RaSr2Pb6As6 (P-31m)

RaSr2Pb6As6 was derived from RaCd2As2 (P-3m1; itself a constructed crystal) by replacing 66.7% of the Ra by Sr in an ordered pattern, then replacing Cd by Pb.

The geometry is from r2SCAN (VASP, 450 eV cutoff) under symmetry constraints. Single-point runs followed with the hybrid HSE06 (VASP). Values from PBEsol (VASP) follow a separate relaxation.

Computing times, on virtual CPUs of a shared Intel Xeon server
Method | k-points | One run
r2SCAN (VASP) | 4×5×5 | 5.3 min on 4 CPUs
PBEsol (VASP) | 4×5×5 | 3.7 min on 4 CPUs
SCAN (VASP) | 4×5×5 | 10 min on 4 CPUs
MS0 (VASP) | 4×5×5 | 3.4 min on 16 CPUs
r2SCAN0 (VASP) | 2×3×3 | 10 min on 16 CPUs
HSE06 (VASP) | 6×6×6 | 2.7 h on 16 CPUs
One run is the wall time to compute the 15-atom cell from scratch, at fixed geometry with those k-points, plus any analysis of its bands, orbitals and charges, which differs between methods. HSE06 (VASP) takes its exact exchange from every second k-point along each axis.

The cell's proportions changed by 30% as it relaxed. Spin-orbit coupling is left out of the properties listed below, though the crystal holds Pb and Ra.

The crystal is trigonal (P-31m). Its primitive cell in POSCAR format:
RaSr2Pb6As6
1.0
0 0 6.8375
0 9.0085 0
-7.8016 -4.5043 0
As Pb Ra Sr
6 6 1 2
Direct
0.757 0.3664 0
0.757 0.6336 0.6336
0.757 0 0.3664
0.243 0 0.6336
0.243 0.3664 0.3664
0.243 0.6336 0
0.3399 0.3266 0
0.3399 0.6734 0.6734
0.3399 0 0.3266
0.6601 0 0.6734
0.6601 0.3266 0.3266
0.6601 0.6734 0
0 0 0
0 0.3333 0.6667
0 0.6667 0.3333

At 0 K, PBEsol finds no imaginary vibration at the zone centre, though the machine-learned potential PET-MAD-S 1.6 finds it unstable, with imaginary vibration in a supercell of 30 atoms (down to 31i cm⁻¹).

Property | Method and value
Band gap (eV) | r2SCAN gives 0.42, HSE06 gives 0.54, PBEsol gives 0.21
Formation energy (eV/atom) | r2SCAN gives −0.525, PBEsol gives −0.385
Volume per atom (Å³) | r2SCAN gives 32.04, PBEsol gives 30.66
Harmonic-mean electron mass (m_e) | r2SCAN gives 0.315

In r2SCAN the gap is indirect; the valence edge is mainly As p and Pb p. r2SCAN0 typically makes a semiconductor's gap 0.7 eV too wide. The hybrid r2SCAN0 in the program VASP disagrees on the band gap, giving 1.17 eV.